Relaxed point defects in Al3AsSe3 (Cmc21)

Each is one defect in a periodic cell, named by the atoms that it adds and removes. Nearby atoms may have rearranged, and its site needn't be the most stable one. Unless it was free, the lattice is the bulk crystal's, which may come from another functional.

Zr in place of one Al atom (Al23As8Se24Zr, charge +1), loosely relaxed in r2SCAN+rVV10:
56
Lattice="-7.7668 0 6.4094 -7.7668 0 -6.4094 0 -13.5869 0" pbc="T T T"
Se -7.751 -12.478 -4.052
As -7.773 -5.604 -4.009
Se -9.584 -2.224 -3.957
Se -5.939 -2.218 -3.951
Se -9.832 -9.015 -3.948
Se -5.687 -8.991 -3.769
Al -9.584 -11.326 -3.219
Al -7.815 -7.915 -3.226
Al -9.833 -4.521 -3.2
Al -5.708 -4.521 -3.2
Al -5.936 -11.367 -3.147
Se -13.676 -11.56 -0.857
Se -9.564 -11.369 -0.764
Se -1.81 -11.337 -0.76
Se -11.586 -7.857 -0.824
As -7.752 -7.942 -0.783
Se -3.901 -7.825 -0.792
As -11.629 -1.217 -0.813
As -3.877 -1.167 -0.818
Se -7.763 -1.081 -0.818
Se -5.929 -11.375 -0.712
Se -13.483 -4.563 -0.744
Se -9.822 -4.577 -0.746
Se -5.704 -4.561 -0.746
Se -2.097 -4.547 -0.745
Al -11.578 -12.496 -0.057
Al -3.853 -12.432 -0.073
Al -7.761 -5.599 -0.054
Zr -13.518 -9.139 0.039
Al -9.747 -9.087 0.019
Al -5.697 -9.055 -0.002
Al -2.118 -9.05 0.005
Al -13.707 -2.254 0.009
Al -9.569 -2.278 0.004
Al -5.935 -2.252 -0.002
Al -1.824 -2.247 -0.001
Se -7.805 -12.544 2.358
As -11.65 -12.413 2.396
As -3.858 -12.432 2.377
Se -11.657 -5.717 2.4
Se -3.888 -5.734 2.433
As -7.77 -5.603 2.401
Se -9.846 -9.017 2.453
Se -5.737 -9.041 2.459
Se -9.585 -2.227 2.455
Se -5.935 -2.222 2.452
Al -5.949 -11.382 3.087
Al -7.79 -7.937 3.094
Al -11.642 -1.176 3.139
Al -3.874 -1.181 3.138
Al -9.591 -11.329 3.198
Al -9.835 -4.525 3.207
Al -5.708 -4.522 3.209
As -7.878 -7.872 5.557
Se -7.761 -1.075 5.596
Al -7.797 -5.544 6.357

Zr in place of one Al atom (Al23As8Se24Zr, charge -1), loosely relaxed in r2SCAN+rVV10:
56
Lattice="-7.7668 0 6.4094 -7.7668 0 -6.4094 0 -13.5869 0" pbc="T T T"
Se -7.681 -12.468 -4.136
Se -9.833 -9.047 -3.986
As -7.791 -5.65 -4.004
Se -5.938 -2.253 -3.965
Se -9.604 -2.232 -3.947
Se -5.698 -8.972 -3.686
Al -9.551 -11.361 -3.299
Al -7.841 -7.961 -3.16
Al -5.733 -4.552 -3.207
Al -9.833 -4.529 -3.197
Al -11.65 -1.167 -3.18
Al -5.901 -11.352 -3.146
Se -13.802 -11.546 -0.972
Se -9.375 -11.514 -0.901
Se -11.522 -7.667 -0.938
Se -1.818 -11.362 -0.752
Se -3.927 -7.845 -0.769
Se -5.756 -4.618 -0.753
Se -2.066 -4.595 -0.75
Se -13.501 -4.547 -0.751
Se -9.825 -4.529 -0.753
As -3.883 -1.224 -0.824
Se -7.74 -1.111 -0.824
Se -5.909 -11.396 -0.717
As -7.942 -8.061 -0.721
As -11.643 -0.985 -0.743
Al -3.85 -12.469 -0.092
Al -7.819 -5.701 -0.06
Al -11.599 -11.841 0.018
Al -10.132 -9.384 0.037
Al -5.78 -9.043 -0.024
Al -2.076 -9.037 -0.038
Al -5.94 -2.304 0.008
Al -1.829 -2.294 0.008
Al -13.647 -2.208 -0.024
Al -9.64 -2.207 -0.03
Zr -13.125 -9.232 0.116
Se -7.829 -12.546 2.306
As -3.856 -12.458 2.343
As -11.646 -12.448 2.413
Se -5.734 -9.053 2.426
Se -11.661 -5.728 2.405
Se -3.892 -5.713 2.393
As -7.766 -5.649 2.404
Se -9.592 -2.259 2.441
Se -9.819 -9.056 2.478
Se -5.93 -2.237 2.462
Al -5.957 -11.389 3.044
Al -11.644 -1.203 3.129
Al -9.604 -11.35 3.215
Al -7.78 -7.984 3.17
Al -9.82 -4.554 3.201
Al -5.72 -4.537 3.211
As -7.749 -8.001 5.614
Se -7.784 -1.112 5.597
Al -7.773 -5.668 6.344

Zr in place of one Al atom (Al23As8Se24Zr, charge -3), loosely relaxed in r2SCAN+rVV10:
56
Lattice="-7.7668 0 6.4094 -7.7668 0 -6.4094 0 -13.5869 0" pbc="T T T"
Se -7.658 -12.44 -4.115
Se -9.834 -9.039 -3.98
As -7.827 -5.594 -4.002
Se -5.882 -2.258 -3.974
Se -9.601 -2.193 -3.943
Al -5.696 -11.132 -3.807
Se -5.736 -8.644 -3.552
Al -9.512 -11.35 -3.264
Al -5.739 -4.554 -3.206
Al -9.832 -4.471 -3.179
Al -11.649 -1.128 -3.168
Al -7.904 -7.89 -3.098
Se -13.772 -11.555 -0.983
Se -5.823 -11.326 -0.999
Se -9.474 -11.448 -0.874
Se -11.629 -7.662 -0.872
Se -5.761 -4.607 -0.75
As -3.872 -1.213 -0.8
Se -7.745 -1.107 -0.817
Se -1.789 -11.36 -0.747
As -7.963 -8.059 -0.674
Se -3.898 -7.821 -0.683
Se -13.527 -4.575 -0.737
Se -9.806 -4.551 -0.741
Se -2.06 -4.58 -0.743
As -11.634 -1.017 -0.748
Al -3.892 -12.399 -0.152
Al -5.784 -9.091 -0.101
Al -9.651 -2.226 -0.052
Al -10.236 -9.285 0.02
Al -2.042 -9.036 -0.031
Al -7.805 -5.731 -0.047
Al -5.933 -2.292 0.003
Al -1.825 -2.281 0.02
Al -13.604 -2.232 -0.046
Al -11.693 -11.54 0.283
Zr -13.251 -9.288 0.327
Se -7.734 -12.504 2.252
As -3.813 -12.44 2.298
Se -5.729 -9.037 2.375
Se -11.638 -5.692 2.415
As -7.747 -5.676 2.416
Se -3.878 -5.655 2.391
Se -9.509 -2.303 2.427
As -11.486 -12.598 2.465
Se -9.812 -9.083 2.492
Se -5.912 -2.24 2.456
Al -5.88 -11.358 3.067
Al -9.53 -11.386 3.213
Al -7.767 -8.023 3.176
Al -9.778 -4.562 3.213
Al -5.725 -4.534 3.231
Al -11.558 -1.284 3.162
As -7.73 -8.01 5.616
Se -7.762 -1.138 5.606
Al -7.793 -5.704 6.354

Zr in place of one Al atom (Al23As8Se24Zr, charge -2, atomic moments summing to 0.6 μB), loosely relaxed in r2SCAN+rVV10:
56
Lattice="-7.7668 0 6.4094 -7.7668 0 -6.4094 0 -13.5869 0" pbc="T T T"
Se -7.649 -12.475 -4.116
Se -9.816 -9.037 -3.983
As -7.786 -5.647 -3.993
Se -5.919 -2.237 -3.967
Se -9.595 -2.225 -3.945
Se -5.711 -8.974 -3.763
Al -9.517 -11.351 -3.297
Al -5.866 -11.301 -3.168
Al -7.797 -7.98 -3.151
Al -9.824 -4.524 -3.19
Al -5.729 -4.539 -3.208
Al -11.635 -1.145 -3.173
Se -13.819 -11.622 -0.947
Se -9.339 -11.503 -0.911
Se -11.431 -7.579 -0.949
Se -1.805 -11.337 -0.751
Se -3.918 -7.837 -0.766
Se -5.753 -4.599 -0.754
Se -2.065 -4.573 -0.752
As -3.875 -1.197 -0.817
Se -7.726 -1.092 -0.817
Se -5.89 -11.379 -0.722
As -7.927 -8.062 -0.706
Se -13.506 -4.529 -0.746
Se -9.807 -4.507 -0.749
As -11.628 -0.968 -0.74
Al -3.837 -12.436 -0.088
Al -7.81 -5.707 -0.059
Al -11.585 -11.727 0.017
Al -10.18 -9.367 0.033
Zr -13.112 -9.196 -0.016
Al -5.769 -9.03 -0.013
Al -2.052 -9.003 -0.029
Al -5.928 -2.287 0.01
Al -1.831 -2.284 0.012
Al -13.633 -2.19 -0.03
Al -9.631 -2.189 -0.034
Se -7.808 -12.518 2.302
As -3.837 -12.438 2.348
As -11.619 -12.428 2.404
Se -5.729 -9.043 2.445
Se -11.653 -5.712 2.41
Se -3.894 -5.675 2.376
As -7.762 -5.629 2.401
Se -9.585 -2.239 2.441
Se -9.815 -9.039 2.476
Se -5.917 -2.216 2.464
Al -5.938 -11.38 3.094
Al -11.632 -1.167 3.133
Al -9.587 -11.323 3.212
Al -7.789 -7.971 3.179
Al -9.814 -4.534 3.201
Al -5.723 -4.518 3.219
As -7.75 -7.96 5.607
Se -7.787 -1.108 5.602
Al -7.78 -5.665 6.358

Zr in place of one Al atom (Al23As8Se24Zr, atomic moments summing to 0.6 μB), loosely relaxed in r2SCAN+rVV10:
56
Lattice="-7.7668 0 6.4094 -7.7668 0 -6.4094 0 -13.5869 0" pbc="T T T"
Se -7.757 -12.493 -4.023
As -7.789 -5.62 -4.001
Se -9.591 -2.239 -3.958
Se -5.947 -2.235 -3.955
Se -9.84 -9.025 -3.942
Se -5.719 -8.986 -3.836
Al -9.595 -11.329 -3.219
Al -5.936 -11.306 -3.196
Al -7.787 -7.949 -3.233
Al -9.839 -4.536 -3.193
Al -5.725 -4.54 -3.198
Se -13.698 -11.586 -0.883
Se -11.395 -7.74 -0.888
Se -9.588 -11.387 -0.764
Se -1.821 -11.355 -0.765
As -7.723 -7.972 -0.781
Se -3.914 -7.849 -0.776
As -11.63 -1.221 -0.813
As -3.886 -1.19 -0.822
Se -7.76 -1.086 -0.82
Se -5.924 -11.389 -0.737
Se -13.504 -4.581 -0.742
Se -9.81 -4.569 -0.741
Se -5.715 -4.578 -0.744
Se -2.093 -4.566 -0.747
Al -11.63 -12.476 -0.064
Al -3.861 -12.445 -0.085
Zr -13.344 -9.097 -0.093
Al -9.73 -9.092 0.028
Al -5.695 -9.082 0.011
Al -2.115 -9.055 0.013
Al -7.766 -5.64 -0.045
Al -13.705 -2.269 0.002
Al -9.572 -2.276 0.002
Al -5.943 -2.271 -0.003
Al -1.832 -2.27 -0.003
Se -7.835 -12.557 2.324
As -3.865 -12.45 2.361
As -11.67 -12.425 2.387
Se -11.667 -5.728 2.407
Se -3.901 -5.72 2.407
As -7.778 -5.628 2.408
Se -5.757 -9.076 2.481
Se -9.853 -9.037 2.463
Se -9.597 -2.242 2.455
Se -5.944 -2.232 2.453
Al -5.968 -11.429 3.1
Al -11.656 -1.178 3.134
Al -3.879 -1.188 3.14
Al -9.608 -11.345 3.194
Al -7.806 -7.962 3.156
Al -9.84 -4.543 3.207
Al -5.723 -4.535 3.214
As -7.884 -7.927 5.602
Se -7.77 -1.095 5.602
Al -7.809 -5.613 6.362

Zr in place of one Al atom (Al23As8Se24Zr, charge +1), relaxed in HSE06:
56
Lattice="-7.7668 0 6.4094 -7.7668 0 -6.4094 0 -13.5869 0" pbc="T T T"
Se -7.749 -12.461 -4.046
As -7.773 -5.598 -4.012
Se -9.583 -2.222 -3.959
Se -5.94 -2.216 -3.951
Se -9.833 -9.012 -3.947
Se -5.688 -8.987 -3.781
Al -9.587 -11.319 -3.22
Al -7.814 -7.913 -3.238
Al -9.83 -4.515 -3.2
Al -5.71 -4.515 -3.199
Al -5.93 -11.358 -3.149
Se -13.669 -11.54 -0.855
Se -9.568 -11.372 -0.767
Se -1.816 -11.334 -0.76
Se -11.606 -7.888 -0.81
As -7.759 -7.945 -0.792
Se -3.902 -7.843 -0.778
As -11.628 -1.22 -0.818
As -3.876 -1.175 -0.822
Se -7.762 -1.092 -0.809
Se -5.925 -11.376 -0.716
Se -13.487 -4.565 -0.746
Se -9.82 -4.578 -0.749
Se -5.704 -4.564 -0.748
Se -2.095 -4.548 -0.748
Al -11.58 -12.496 -0.06
Al -3.854 -12.438 -0.078
Al -7.76 -5.597 -0.059
Al -9.747 -9.096 0.021
Al -5.707 -9.06 -0.002
Al -2.107 -9.051 0.008
Al -13.703 -2.261 0.011
Al -9.572 -2.284 0.004
Al -5.933 -2.259 -0.002
Al -1.824 -2.253 -0.002
Zr -13.524 -9.145 0.051
Se -7.805 -12.531 2.365
As -11.648 -12.414 2.395
As -3.858 -12.43 2.374
Se -11.657 -5.706 2.411
Se -3.886 -5.723 2.442
As -7.769 -5.598 2.397
Se -9.843 -9.016 2.452
Se -5.742 -9.038 2.46
Se -9.585 -2.225 2.454
Se -5.935 -2.22 2.451
Al -5.947 -11.376 3.088
Al -7.791 -7.933 3.093
Al -11.642 -1.179 3.133
Al -3.873 -1.183 3.131
Al -9.594 -11.325 3.2
Al -9.832 -4.519 3.207
Al -5.708 -4.516 3.208
As -7.863 -7.878 5.56
Se -7.758 -1.087 5.604
Al -7.798 -5.546 6.352

Zr in place of one Al atom (Al23As8Se24Zr, atomic moments summing to 0.6 μB), relaxed in HSE06:
56
Lattice="-7.7668 0 6.4094 -7.7668 0 -6.4094 0 -13.5869 0" pbc="T T T"
Se -7.755 -12.482 -4.015
As -7.787 -5.622 -4.008
Se -9.593 -2.239 -3.962
Se -5.944 -2.234 -3.958
Se -9.83 -9.025 -3.946
Se -5.717 -8.992 -3.843
Al -9.596 -11.327 -3.219
Al -5.935 -11.303 -3.192
Al -7.78 -7.953 -3.241
Al -9.834 -4.532 -3.197
Al -5.728 -4.534 -3.201
Se -13.688 -11.556 -0.87
Se -11.413 -7.765 -0.871
Se -9.589 -11.391 -0.769
Se -1.825 -11.355 -0.765
As -7.733 -7.979 -0.785
Se -3.911 -7.866 -0.757
Se -2.093 -4.563 -0.751
As -11.629 -1.223 -0.817
As -3.881 -1.189 -0.823
Se -7.76 -1.099 -0.808
Se -5.924 -11.389 -0.734
Se -13.509 -4.587 -0.746
Se -9.807 -4.578 -0.747
Se -5.718 -4.576 -0.749
Al -11.628 -12.477 -0.069
Al -3.862 -12.444 -0.087
Zr -13.359 -9.083 -0.079
Al -7.764 -5.642 -0.052
Al -9.734 -9.1 0.024
Al -5.703 -9.085 0.014
Al -2.1 -9.058 0.012
Al -13.702 -2.28 0.002
Al -9.574 -2.288 0
Al -5.936 -2.275 -0.002
Al -1.831 -2.274 -0.005
Se -7.833 -12.545 2.333
As -11.669 -12.422 2.385
As -3.868 -12.444 2.362
Se -11.667 -5.716 2.416
Se -3.9 -5.708 2.417
As -7.779 -5.627 2.402
Se -5.767 -9.074 2.484
Se -9.85 -9.038 2.458
Se -9.601 -2.237 2.451
Se -5.94 -2.231 2.452
Al -5.968 -11.423 3.115
Al -11.656 -1.176 3.13
Al -3.878 -1.187 3.133
Al -9.61 -11.341 3.195
Al -7.812 -7.96 3.154
Al -9.837 -4.535 3.205
Al -5.727 -4.531 3.212
As -7.874 -7.929 5.598
Se -7.765 -1.107 5.608
Al -7.814 -5.614 6.353

Zr in place of one Al atom (Al23As8Se24Zr, charge -1), relaxed in HSE06:
56
Lattice="-7.7668 0 6.4094 -7.7668 0 -6.4094 0 -13.5869 0" pbc="T T T"
Se -7.683 -12.454 -4.124
Se -9.82 -9.048 -3.991
As -7.79 -5.647 -4.011
Se -5.937 -2.253 -3.972
Se -9.61 -2.232 -3.951
Se -5.698 -8.974 -3.711
Al -9.558 -11.358 -3.295
Al -7.831 -7.96 -3.166
Al -9.827 -4.525 -3.194
Al -5.736 -4.547 -3.205
Al -11.649 -1.169 -3.175
Al -5.896 -11.343 -3.149
Se -13.795 -11.52 -0.967
Se -9.386 -11.514 -0.894
Se -11.52 -7.686 -0.936
Se -1.818 -11.363 -0.752
Se -3.925 -7.865 -0.754
Se -13.51 -4.559 -0.752
Se -5.759 -4.617 -0.753
Se -2.064 -4.593 -0.752
Se -9.819 -4.542 -0.753
As -3.881 -1.225 -0.828
Se -7.747 -1.125 -0.811
Se -5.912 -11.396 -0.718
As -7.95 -8.07 -0.726
As -11.643 -0.975 -0.736
Al -3.851 -12.468 -0.097
Al -7.814 -5.709 -0.065
Al -11.606 -11.829 0.028
Al -10.12 -9.382 0.04
Al -5.789 -9.047 -0.029
Al -2.063 -9.04 -0.039
Al -5.938 -2.307 0.007
Al -1.828 -2.296 0.006
Al -13.636 -2.22 -0.028
Al -9.652 -2.218 -0.036
Zr -13.11 -9.22 0.108
Se -7.833 -12.531 2.312
As -3.86 -12.459 2.342
As -11.646 -12.451 2.415
Se -5.747 -9.051 2.421
Se -11.661 -5.719 2.418
Se -3.894 -5.698 2.405
As -7.769 -5.65 2.4
Se -9.596 -2.258 2.433
Se -9.819 -9.052 2.475
Se -5.925 -2.234 2.459
Al -5.957 -11.383 3.046
Al -11.646 -1.208 3.123
Al -9.611 -11.342 3.216
Al -7.784 -7.983 3.176
Al -9.818 -4.548 3.202
Al -5.728 -4.531 3.213
As -7.732 -8.015 5.62
Se -7.774 -1.124 5.608
Al -7.78 -5.677 6.336

Zr in place of one Al atom (Al23As8Se24Zr, charge -2, atomic moments summing to 0.6 μB), relaxed in HSE06:
56
Lattice="-7.7668 0 6.4094 -7.7668 0 -6.4094 0 -13.5869 0" pbc="T T T"
Se -7.655 -12.46 -4.103
Se -9.801 -9.04 -3.99
As -7.783 -5.649 -4
Se -5.918 -2.237 -3.976
Se -9.602 -2.224 -3.95
Se -5.713 -8.974 -3.786
Al -9.528 -11.349 -3.29
Al -5.866 -11.291 -3.172
Al -7.788 -7.982 -3.152
Al -9.815 -4.52 -3.189
Al -5.733 -4.534 -3.209
Al -11.634 -1.148 -3.165
Se -13.813 -11.598 -0.938
Se -9.35 -11.501 -0.905
Se -11.439 -7.601 -0.948
Se -5.754 -4.595 -0.757
Se -2.059 -4.569 -0.755
Se -9.799 -4.526 -0.751
As -3.872 -1.197 -0.826
Se -7.734 -1.106 -0.803
Se -5.893 -11.378 -0.726
Se -1.805 -11.341 -0.748
As -7.935 -8.069 -0.707
Se -3.914 -7.859 -0.747
Se -13.516 -4.543 -0.748
As -11.627 -0.963 -0.734
Al -3.84 -12.435 -0.093
Al -7.802 -5.715 -0.067
Al -11.59 -11.693 0.032
Al -10.181 -9.363 0.037
Zr -13.108 -9.187 -0.017
Al -5.778 -9.033 -0.015
Al -2.034 -9.009 -0.032
Al -5.924 -2.289 0.007
Al -1.829 -2.284 0.008
Al -13.618 -2.205 -0.037
Al -9.644 -2.205 -0.044
Se -7.811 -12.499 2.312
As -3.843 -12.441 2.346
As -11.622 -12.427 2.402
Se -5.74 -9.04 2.445
Se -11.654 -5.701 2.419
Se -3.893 -5.659 2.388
As -7.763 -5.63 2.395
Se -9.59 -2.24 2.43
Se -9.812 -9.037 2.474
Se -5.911 -2.214 2.459
Al -5.937 -11.373 3.102
Al -11.634 -1.171 3.121
Al -9.595 -11.317 3.215
Al -7.791 -7.97 3.185
Al -9.811 -4.529 3.199
Al -5.729 -4.512 3.219
As -7.729 -7.975 5.612
Se -7.773 -1.119 5.613
Al -7.785 -5.675 6.349

Zr in place of one Al atom (Al23As8Se24Zr, charge -3), loosely relaxed in HSE06:
56
Lattice="-7.7668 0 6.4094 -7.7668 0 -6.4094 0 -13.5869 0" pbc="T T T"
Se -7.66 -12.426 -4.111
Se -9.829 -9.031 -3.984
As -7.828 -5.593 -4.004
Se -5.88 -2.255 -3.977
Se -9.603 -2.191 -3.945
Al -5.7 -11.122 -3.831
Se -5.733 -8.651 -3.553
Al -9.515 -11.339 -3.267
Al -9.832 -4.468 -3.18
Al -5.741 -4.548 -3.207
Al -11.648 -1.129 -3.168
Al -7.898 -7.889 -3.098
Se -13.762 -11.555 -0.974
Se -5.819 -11.329 -1.008
Se -9.481 -11.437 -0.879
Se -11.633 -7.672 -0.866
Se -5.762 -4.605 -0.753
As -3.868 -1.21 -0.798
Se -7.75 -1.122 -0.804
Se -1.787 -11.364 -0.748
As -7.959 -8.065 -0.674
Se -3.898 -7.825 -0.675
Se -13.526 -4.589 -0.742
Se -9.804 -4.567 -0.746
Se -2.062 -4.583 -0.749
As -11.637 -1.023 -0.744
Al -3.892 -12.392 -0.154
Al -5.78 -9.101 -0.105
Al -9.657 -2.244 -0.056
Al -10.237 -9.28 0.023
Al -2.042 -9.043 -0.033
Al -7.801 -5.734 -0.049
Al -5.929 -2.295 0.004
Al -1.824 -2.289 0.02
Al -13.605 -2.248 -0.048
Al -11.685 -11.531 0.292
Zr -13.242 -9.288 0.322
Se -7.733 -12.495 2.266
As -3.814 -12.437 2.299
Se -5.728 -9.032 2.368
Se -11.642 -5.689 2.422
As -7.75 -5.677 2.418
Se -3.881 -5.65 2.402
Se -9.514 -2.299 2.423
As -11.491 -12.59 2.474
Se -9.815 -9.076 2.49
Se -5.912 -2.234 2.455
Al -5.879 -11.349 3.073
Al -9.53 -11.374 3.214
Al -7.767 -8.029 3.174
Al -9.782 -4.557 3.21
Al -5.729 -4.528 3.23
Al -11.561 -1.285 3.162
As -7.725 -8.016 5.62
Se -7.76 -1.145 5.615
Al -7.796 -5.703 6.349
